Relaxed point defects in TiSn3O8 (Immm)

Each is one defect in a periodic cell, named by the atoms that it adds and removes. Nearby atoms may have rearranged, and its site needn't be the most stable one. Unless it was free, the lattice is the bulk crystal's, which may come from another functional.

Ti in place of one O atom (O63Sn24Ti9, charge +5, atomic moments summing to 0.7 μB), loosely relaxed in r2SCAN:
96
Lattice="6.291 6.6691 -6.6816 6.291 6.6691 6.6816 6.291 -6.6691 -6.6816" pbc="T T T"
O 12.577 1.255 -10.092
Sn 10.981 -0.001 -10.008
Sn 12.519 3.28 -9.984
O 10.883 3.273 -8.764
O 14.181 3.303 -8.752
Ti 7.796 -4.881 -8.071
O 11.09 0.035 -7.971
O 7.77 -0.064 -7.913
O 9.611 -1.944 -6.793
Sn 9.483 0.098 -6.707
O 6.292 2.012 -6.674
O 9.384 2.048 -6.695
O 12.573 1.967 -6.688
Sn 11.012 3.289 -6.712
Sn 14.116 3.304 -6.692
Sn 7.843 3.365 -6.734
O 9.445 4.599 -6.694
O 12.555 4.645 -6.651
O 15.716 4.62 -6.703
Ti 12.6 6.639 -6.683
Sn 15.646 6.631 -6.7
Sn 9.531 6.564 -6.614
Ti 6.357 6.513 -6.35
Sn 7.825 -2.4 -6.223
O 7.823 -0.364 -5.452
O 17.321 6.663 -5.472
O 11.084 0.064 -5.367
O 7.872 6.597 -5.353
O 14.07 6.638 -5.396
O 11.09 6.71 -5.381
O 4.647 -3.468 -4.67
O 10.89 3.249 -4.66
O 7.89 3.344 -4.665
O 7.877 -3.415 -4.577
O 4.611 3.266 -4.647
O 14.198 3.308 -4.592
Sn 12.489 3.378 -3.452
Ti 15.77 3.407 -3.457
O 6.226 -1.362 -3.386
O 6.283 1.27 -3.407
O 9.343 1.297 -3.388
Sn 6.287 3.295 -3.355
Ti 9.374 3.319 -3.362
O 6.241 5.331 -3.443
O 15.714 5.315 -3.361
Ti 15.708 9.93 -3.384
O 9.421 -1.396 -3.319
Sn 7.824 -0.09 -3.338
Sn 4.679 0.009 -3.312
Sn 10.941 0.018 -3.33
O 9.431 5.301 -3.344
O 12.533 5.366 -3.337
Sn 7.853 6.611 -3.25
Sn 14.118 6.647 -3.321
Sn 10.964 6.671 -3.348
O 9.384 7.972 -3.308
O 12.557 7.951 -3.295
O 15.69 7.96 -3.348
Ti 9.438 9.939 -3.25
O 2.913 1.33 -3.048
O 12.707 1.306 -3.043
O 4.621 3.27 -2.108
O 7.903 3.335 -2.089
O 10.909 3.253 -2.115
O 10.935 9.943 -2.077
O 14.187 10.019 -2.109
O 14.117 3.503 -1.987
O 7.732 -0.061 -1.29
O 4.782 -0.013 -1.266
O 11.02 6.724 -1.276
O 1.52 -0.144 -1.237
O 7.763 6.61 -1.237
O 12.602 1.822 -0.219
O 2.95 1.981 -0.179
O 9.388 1.964 -0.074
Sn 10.955 3.236 -0.055
O 12.32 4.724 -0.066
Ti 12.43 6.796 -0.081
O 6.282 1.962 -0.025
Sn 4.703 3.242 -0.043
Sn 7.822 3.334 -0.026
O 6.232 4.647 -0.004
O 9.419 4.606 -0.015
Ti 6.254 6.624 -0.009
Sn 9.389 6.622 0.029
O 9.387 8.658 -0.005
Sn 10.957 9.948 -0.035
O 12.503 11.341 -0.042
O 7.753 6.644 1.277
O 11.017 6.77 1.296
O 4.568 3.237 2.018
O 7.899 3.341 2.038
Sn 6.251 3.279 3.273
O 9.479 5.286 3.281
Sn 7.837 6.417 3.251
O 6.177 5.314 3.399

Sn in place of one O atom (O63Sn25Ti8, charge +2), loosely relaxed in r2SCAN:
96
Lattice="6.291 6.6691 -6.6816 6.291 6.6691 6.6816 6.291 -6.6691 -6.6816" pbc="T T T"
Sn 10.941 -0.152 -10.038
O 9.433 1.28 -10.004
Sn 12.581 2.03 -9.05
O 10.856 3.213 -8.703
O 14.306 3.216 -8.702
O 11.099 0.037 -7.964
O 7.752 -0.062 -7.924
O 12.582 2.026 -6.926
Sn 7.927 -3.371 -6.826
O 9.476 -2.014 -6.803
O 6.29 -4.639 -6.654
Sn 9.428 0.003 -6.683
Sn 7.851 3.336 -6.701
O 9.4 4.665 -6.668
O 12.582 4.664 -6.662
O 15.764 4.666 -6.669
Sn 9.439 6.672 -6.664
Sn 15.724 6.672 -6.665
Ti 6.292 0.079 -6.633
O 6.291 1.983 -6.627
O 9.422 2.021 -6.645
Sn 10.97 3.396 -6.648
Sn 14.193 3.397 -6.647
O 6.29 4.676 -6.647
O 6.291 -2.091 -6.348
O 7.811 -0.025 -5.373
O 11.085 -0.01 -5.402
O 7.782 6.722 -5.381
O 11.075 6.669 -5.399
O 14.088 6.667 -5.399
O 17.381 6.72 -5.38
O 8.258 -3.304 -4.777
O 4.641 3.333 -4.628
O 7.938 3.334 -4.628
O 10.946 3.283 -4.641
O 14.217 3.281 -4.64
Sn 6.29 -2.866 -4.298
O 12.581 1.282 -3.351
Ti 3.173 3.289 -3.363
Sn 6.291 3.309 -3.351
Ti 9.407 3.292 -3.365
Sn 12.581 3.307 -3.408
O 6.29 5.316 -3.365
O 9.492 5.277 -3.356
O 12.581 5.329 -3.363
O 15.667 5.274 -3.355
Sn 7.928 6.524 -3.355
O 3.154 -1.337 -3.273
O 9.427 -1.337 -3.272
O 6.292 -1.192 -3.274
Sn 11.012 -0.037 -3.308
Sn 4.687 0.052 -3.297
Sn 7.895 0.053 -3.297
O 6.291 1.33 -3.348
O 9.472 1.339 -3.331
Sn 11.029 6.655 -3.328
Sn 14.133 6.656 -3.329
O 9.441 7.952 -3.318
O 12.581 7.958 -3.317
Ti 9.453 9.976 -3.333
Sn 12.581 9.982 -3.348
Ti 15.713 9.977 -3.333
O 4.649 3.333 -2.083
O 7.932 3.331 -2.083
O 10.975 3.339 -2.13
O 14.186 3.338 -2.129
O 10.985 9.979 -2.058
O 14.179 9.978 -2.059
O 4.787 -0.008 -1.253
O 7.794 -0.006 -1.253
O 7.775 6.7 -1.277
O 1.493 0.011 -1.245
O 11.089 0.013 -1.245
O 11.122 6.606 -1.242
O 3.176 1.997 -0.11
O 9.405 1.996 -0.109
Sn 10.945 3.298 -0.145
O 9.397 4.655 -0.122
Ti 6.29 0.008 0.008
O 6.291 1.994 -0.028
Sn 4.721 3.305 0.008
Sn 7.861 3.306 0.007
O 6.291 4.655 -0.033
Sn 9.447 6.671 -0.001
O 9.45 8.691 0.034
Sn 11.022 10.004 -0.018
Ti 12.582 13.329 -0.002
Ti 6.294 6.521 0.105
O 11.062 6.645 1.31
O 7.789 6.659 1.283
O 10.614 3.368 1.903
O 4.695 3.321 2.052
O 7.888 3.321 2.053
O 6.29 5.342 3.34
Sn 7.86 6.631 3.375
O 9.401 8.006 3.354

Sn in place of one O atom (O63Sn25Ti8, charge +4), loosely relaxed in r2SCAN:
96
Lattice="6.291 6.6691 -6.6816 6.291 6.6691 6.6816 6.291 -6.6691 -6.6816" pbc="T T T"
Sn 11.058 0.022 -10.035
O 9.455 1.325 -10.037
O 12.656 1.385 -10.019
O 10.936 3.356 -8.786
O 14.175 3.408 -8.773
O 7.789 -0.029 -7.981
O 11.112 -0.032 -7.969
O 12.734 1.956 -6.948
Sn 7.859 3.28 -6.764
O 6.327 -4.728 -6.673
Sn 7.854 -3.326 -6.723
O 9.456 -2.046 -6.673
Sn 9.426 -0.027 -6.732
O 9.438 1.995 -6.706
Sn 11.025 3.278 -6.726
O 9.436 4.629 -6.676
O 15.762 4.643 -6.686
O 12.517 4.68 -6.652
Sn 14.125 3.499 -6.593
Sn 15.69 6.662 -6.649
O 7.793 0.002 -5.442
O 11.077 0.03 -5.436
O 14.069 6.639 -5.408
O 11.061 6.71 -5.423
O 17.406 6.69 -5.445
O 4.611 -3.355 -4.662
O 10.985 3.226 -4.656
O 4.607 3.254 -4.681
O 7.88 3.577 -4.683
O 7.931 -3.277 -4.637
O 14.228 3.307 -4.614
Sn 7.894 5.76 -4.558
Ti 9.541 -3.165 -3.563
Sn 6.216 -3.212 -3.466
O 9.449 -1.288 -3.408
O 6.281 -1.247 -3.379
Sn 4.7 0.04 -3.362
Sn 7.859 0.031 -3.363
Sn 11.013 0.052 -3.408
O 6.299 1.326 -3.379
O 9.421 1.351 -3.408
Sn 6.254 3.303 -3.357
Sn 12.593 3.352 -3.365
Ti 15.733 3.366 -3.352
O 6.297 5.334 -3.391
O 9.49 5.267 -3.388
O 15.758 5.34 -3.384
O 12.562 5.364 -3.355
Sn 14.155 6.664 -3.351
O 9.422 8.072 -3.358
O 3.123 1.342 -3.293
O 12.596 1.318 -3.269
Ti 9.512 3.287 -3.253
Sn 10.977 6.681 -3.334
O 12.567 7.982 -3.34
O 4.645 3.338 -2.095
O 7.94 3.292 -2.116
O 10.955 3.299 -2.068
O 14.223 3.366 -2.087
Sn 7.915 8.071 -2.054
O 14.23 10.01 -2.1
O 10.922 10.053 -2.126
O 4.835 0.012 -1.323
O 7.794 -0.045 -1.287
O 10.982 -0.001 -1.344
O 11.036 6.646 -1.26
O 1.501 -0.02 -1.212
O 7.844 6.362 -1.185
O 9.28 8.628 -0.278
Ti 12.422 -0.004 -0.232
Sn 3.226 -0.006 -0.126
Sn 4.713 3.285 -0.066
O 12.571 8.659 -0.065
Sn 10.999 9.955 -0.069
Ti 6.293 0.019 0.005
O 3.117 2 0.018
O 6.291 1.982 -0.041
O 9.442 1.986 -0.046
Sn 7.869 3.288 -0.029
Sn 11.028 3.274 -0.004
O 6.283 4.619 0.007
O 9.455 4.562 0.009
O 12.56 4.644 -0.006
Ti 12.593 6.632 -0.049
O 12.588 11.36 -0.011
Ti 6.253 6.51 0.081
Sn 9.468 6.547 0.133
O 7.777 6.663 1.31
O 11.097 6.714 1.284
O 7.927 3.318 2.039
O 4.7 3.358 1.996
Sn 6.312 3.332 3.327
Ti 9.419 3.321 3.318
O 9.44 5.341 3.325
O 6.273 5.371 3.357
Sn 7.869 6.661 3.361

Sn in place of one O atom (O63Sn25Ti8, charge +6), loosely relaxed in r2SCAN:
96
Lattice="6.291 6.6691 -6.6816 6.291 6.6691 6.6816 6.291 -6.6691 -6.6816" pbc="T T T"
O 12.618 1.305 -10.268
Sn 11.04 -0.035 -10.077
O 9.495 1.334 -10.066
O 14.177 3.004 -8.768
O 10.931 3.374 -8.704
O 11.138 -0.025 -8.012
O 7.801 0.067 -7.995
Sn 9.448 -0.03 -6.769
Sn 7.845 3.041 -6.829
O 6.281 -4.675 -6.657
Sn 7.866 -3.307 -6.68
O 9.441 -2.028 -6.676
O 9.52 2.011 -6.672
O 15.688 4.636 -6.71
O 12.606 4.653 -6.692
Sn 15.66 6.658 -6.68
O 12.564 1.969 -6.64
Sn 14.139 3.29 -6.646
Sn 11.037 3.356 -6.636
O 6.489 4.79 -6.469
O 9.217 4.775 -6.439
O 7.8 0.052 -5.485
O 11.067 6.637 -5.503
O 17.398 6.656 -5.504
O 11.039 -0.028 -5.434
O 14.071 6.676 -5.415
Sn 7.789 5.195 -4.899
O 4.643 -3.304 -4.614
O 7.948 -3.293 -4.591
O 7.891 3.231 -4.648
O 4.627 3.304 -4.614
O 14.217 3.295 -4.601
O 10.866 3.431 -4.568
Ti 9.561 -3.139 -3.469
O 6.341 5.297 -3.515
O 9.087 5.795 -3.533
Sn 6.246 -3.278 -3.357
O 6.305 -1.311 -3.391
Sn 4.709 -0.035 -3.423
Sn 7.832 -0.002 -3.422
Sn 11.041 -0.035 -3.434
O 6.276 1.277 -3.395
O 9.454 1.3 -3.366
O 15.737 5.337 -3.385
O 12.586 5.377 -3.367
Sn 11.048 6.694 -3.442
Sn 14.182 6.698 -3.363
O 12.604 8.007 -3.385
O 9.726 8.243 -3.448
O 3.126 -1.325 -3.282
O 9.413 -1.273 -3.346
O 12.554 1.328 -3.256
Sn 12.581 3.363 -3.343
Ti 15.685 3.357 -3.349
O 3.164 1.327 -3.242
Ti 9.49 3.093 -3.179
Sn 6.19 3.233 -3.229
Sn 8.047 7.616 -2.706
O 7.929 3.331 -2.101
O 14.209 3.342 -2.054
O 14.252 10.003 -2.087
O 4.598 3.357 -2.028
O 10.928 3.364 -2.042
O 10.994 10.185 -2.039
O 4.925 -0.056 -1.397
O 10.943 0.002 -1.383
O 7.79 0.006 -1.329
O 11.009 6.601 -1.346
O 1.502 0.079 -1.118
O 7.806 6.566 -1.129
Sn 3.335 0.101 -0.287
Ti 12.343 0.147 -0.289
Ti 12.555 6.597 -0.104
O 9.42 8.648 -0.069
O 12.473 8.657 -0.085
Ti 6.365 -0.001 -0.023
O 6.275 1.996 -0.031
O 9.438 2.009 -0.043
Sn 7.852 3.317 0.021
Sn 4.738 3.362 0.001
Sn 10.987 3.352 0.034
O 9.417 4.622 0.018
O 6.31 4.671 0.005
O 12.572 4.658 -0.028
Sn 10.959 10.001 0.014
O 3.14 2.032 0.116
Ti 6.257 6.634 0.089
Sn 9.459 6.622 0.107
O 11.122 6.649 1.241
O 7.785 6.677 1.328
O 7.95 3.337 2.077
O 4.72 3.515 2.052
Ti 9.453 3.321 3.3
Sn 6.325 3.352 3.354
O 6.337 5.389 3.439
Sn 7.878 6.71 3.361

Sn in place of one O atom (O63Sn25Ti8, charge +3, atomic moments summing to 0.8 μB), loosely relaxed in r2SCAN:
96
Lattice="6.291 6.6691 -6.6816 6.291 6.6691 6.6816 6.291 -6.6691 -6.6816" pbc="T T T"
Sn 10.917 -0.172 -10.061
O 9.438 1.28 -9.991
Ti 9.414 3.3 -9.992
Sn 12.582 1.939 -8.941
O 10.928 3.23 -8.721
O 14.235 3.231 -8.721
O 11.122 0.079 -7.993
O 7.75 -0.055 -7.928
O 12.582 2.028 -6.86
Sn 7.922 -3.372 -6.831
O 9.469 -2.011 -6.786
Sn 9.422 0.011 -6.697
O 9.429 2.031 -6.668
Sn 7.851 3.339 -6.695
O 6.291 4.677 -6.663
O 9.397 4.671 -6.686
O 15.766 4.671 -6.686
Sn 9.443 6.677 -6.671
Sn 15.721 6.677 -6.671
O 6.29 -4.64 -6.644
Ti 6.291 0.087 -6.633
O 6.291 1.991 -6.634
Sn 10.971 3.417 -6.646
Sn 14.192 3.417 -6.646
O 12.582 4.678 -6.649
O 6.291 -2.088 -6.347
O 7.809 -0.023 -5.372
O 11.072 -0.022 -5.412
O 7.787 6.714 -5.385
O 11.071 6.676 -5.399
O 14.092 6.675 -5.399
O 17.376 6.713 -5.385
O 8.179 -3.353 -4.757
O 4.645 3.345 -4.625
O 7.936 3.345 -4.625
O 10.94 3.284 -4.641
O 14.223 3.284 -4.64
Sn 6.29 -2.843 -4.316
O 6.291 1.324 -3.35
O 12.582 1.273 -3.374
Ti 9.415 3.282 -3.366
Sn 12.582 3.303 -3.414
O 6.291 5.342 -3.363
O 12.581 5.326 -3.363
Sn 7.954 6.5 -3.379
O 3.162 -1.352 -3.278
O 9.419 -1.352 -3.28
O 6.291 -1.217 -3.251
Sn 11.01 -0.042 -3.309
Sn 4.686 0.053 -3.298
Sn 7.895 0.053 -3.298
O 9.474 1.331 -3.335
Sn 6.291 3.314 -3.347
O 9.514 5.269 -3.347
O 15.648 5.268 -3.347
Sn 11.039 6.656 -3.331
Sn 14.123 6.656 -3.331
O 9.435 7.95 -3.308
O 12.581 7.967 -3.321
Ti 9.459 9.969 -3.31
O 4.651 3.34 -2.083
O 7.93 3.339 -2.083
O 10.978 3.326 -2.132
O 14.184 3.326 -2.132
O 10.974 9.977 -2.064
O 14.188 9.977 -2.064
O 4.79 0.001 -1.257
O 7.792 0.001 -1.257
O 7.751 6.747 -1.309
O 1.492 0.015 -1.249
O 11.09 0.015 -1.25
O 11.123 6.614 -1.246
Sn 10.95 3.298 -0.15
O 3.172 2.003 -0.099
O 9.409 2.003 -0.099
O 9.403 4.658 -0.107
Ti 6.291 0.018 0.013
O 6.291 2.004 -0.013
Sn 4.718 3.308 0.003
Sn 7.864 3.308 0.002
O 6.291 4.659 -0.025
Sn 9.451 6.68 -0.015
O 9.443 8.7 0.014
Sn 11.021 10.008 -0.013
Ti 6.292 6.513 0.143
O 7.801 6.646 1.271
O 11.063 6.645 1.31
O 10.691 3.319 1.924
O 4.667 3.322 2.055
O 7.915 3.322 2.055
Sn 6.291 3.312 3.318
O 6.291 5.336 3.325
O 9.398 8 3.348
Ti 9.457 9.95 3.317
Sn 7.863 6.626 3.374
Ti 6.29 6.66 6.666

Sn in place of one O atom (O63Sn25Ti8, charge +5, atomic moments summing to 0.8 μB), loosely relaxed in r2SCAN:
96
Lattice="6.291 6.6691 -6.6816 6.291 6.6691 6.6816 6.291 -6.6691 -6.6816" pbc="T T T"
Sn 11.054 0.023 -10.043
O 9.458 1.335 -10.026
O 12.637 1.387 -10.041
O 10.917 3.399 -8.753
O 14.173 3.404 -8.774
O 7.788 -0.016 -7.987
O 11.125 -0.044 -7.98
O 12.728 1.958 -6.958
Sn 7.842 3.241 -6.779
O 6.324 -4.713 -6.663
Sn 7.856 -3.303 -6.717
O 9.461 -2.035 -6.669
Sn 9.431 -0.019 -6.749
O 9.447 2.017 -6.724
Sn 11.03 3.287 -6.703
O 15.759 4.645 -6.672
Sn 15.68 6.664 -6.66
Sn 14.128 3.479 -6.597
O 6.356 4.737 -6.578
O 12.52 4.678 -6.618
O 9.351 4.708 -6.523
O 7.801 0.022 -5.456
O 11.037 6.72 -5.455
O 17.403 6.707 -5.456
O 11.073 0.048 -5.446
O 14.075 6.651 -5.408
O 4.601 3.24 -4.67
O 7.885 3.464 -4.666
O 4.605 -3.348 -4.646
O 7.927 -3.275 -4.633
O 10.979 3.204 -4.645
O 14.232 3.29 -4.612
Sn 7.932 5.54 -4.61
Ti 9.529 -3.173 -3.554
O 6.31 5.323 -3.455
Sn 6.209 -3.214 -3.445
O 6.277 -1.254 -3.418
O 9.45 -1.292 -3.413
Sn 4.699 0.036 -3.4
Sn 7.855 0.009 -3.375
Sn 11.023 0.034 -3.423
O 6.302 1.307 -3.391
O 9.425 1.328 -3.383
Sn 12.595 3.355 -3.363
O 9.502 5.255 -3.418
O 15.761 5.342 -3.391
O 12.56 5.369 -3.38
Sn 10.98 6.694 -3.356
Sn 14.16 6.669 -3.351
O 12.571 7.986 -3.357
O 9.417 8.068 -3.378
O 3.142 -1.318 -3.337
Sn 6.235 3.271 -3.332
Ti 15.723 3.373 -3.345
O 3.129 1.343 -3.24
O 12.593 1.317 -3.246
Ti 9.521 3.217 -3.224
O 7.934 3.297 -2.112
O 10.959 3.306 -2.057
O 4.644 3.354 -2.08
O 14.219 3.38 -2.081
Sn 7.899 8.064 -2.085
O 14.226 10.036 -2.092
O 10.936 10.075 -2.108
O 4.901 -0.017 -1.368
O 10.971 -0.019 -1.359
O 7.79 -0.053 -1.294
O 11.038 6.636 -1.284
O 1.498 -0.007 -1.173
O 7.838 6.357 -1.199
O 9.286 8.63 -0.286
Sn 3.289 0.044 -0.244
Ti 12.382 0.045 -0.242
O 9.444 1.988 -0.056
Sn 4.717 3.3 -0.052
Ti 12.587 6.629 -0.063
O 12.551 8.663 -0.079
Sn 10.993 9.962 -0.053
Ti 6.318 0.021 0.018
O 3.114 2.014 0.025
O 6.289 1.984 -0.038
Sn 7.869 3.289 -0.019
Sn 11.019 3.29 0.011
O 6.289 4.624 0.027
O 9.448 4.57 0.015
O 12.555 4.651 0
Ti 6.263 6.512 0.089
Sn 9.468 6.558 0.106
O 7.784 6.681 1.304
O 11.091 6.724 1.261
O 7.93 3.319 2.048
O 4.694 3.359 2.007
Sn 6.308 3.335 3.331
Ti 9.413 3.323 3.315
O 6.287 5.375 3.354
Sn 7.873 6.675 3.357
